Relaxed point defects in InBiSn6Te8 (Fm-3m)

Each is one defect in a periodic cell, named by the atoms that it adds and removes. Nearby atoms may have rearranged, and its site needn't be the most stable one. Unless it was free, the lattice is the bulk crystal's, which may come from another functional.

One interstitial H atom (Bi2HIn2Sn12Te16), relaxed in r2SCAN with the lattice free:
33
Lattice="-6.6032 -0.078 6.4948 6.4591 0.0201 6.3491 0.0967 12.8065 -0.0578" pbc="T T T"
In 0.017 12.762 0.037
Te 0.129 6.433 3.111
Te -3.119 9.601 3.133
Te 0.108 0.025 3.206
Te -3.166 3.195 3.161
Sn 3.169 6.363 3.199
Sn -0.083 9.555 3.229
Sn 3.224 12.766 3.163
Sn -0.125 3.128 3.273
Te 3.467 0.048 6.288
Te 0.097 3.138 6.333
Te 3.353 6.439 6.276
Bi 6.465 6.399 6.348
Te 0.144 9.619 6.301
Te -3.76 -0.016 6.382
H -1.696 -0.027 6.365
Te -6.481 3.178 6.394
Sn 3.136 3.156 6.445
In -0.076 6.345 6.407
Te -3.299 6.377 6.363
Te -6.432 9.533 6.373
Sn 3.189 9.529 6.415
Bi 0.303 12.739 6.416
Sn -3.464 3.102 6.514
Sn -3.404 9.477 6.486
Te 0.009 0.002 9.536
Te -3.193 9.572 9.55
Sn -0.206 3.131 9.647
Te -3.242 3.171 9.575
Te 0.04 6.399 9.585
Sn -0.159 9.502 9.638
Sn 3.104 12.734 9.637
Sn 3.067 6.33 9.661
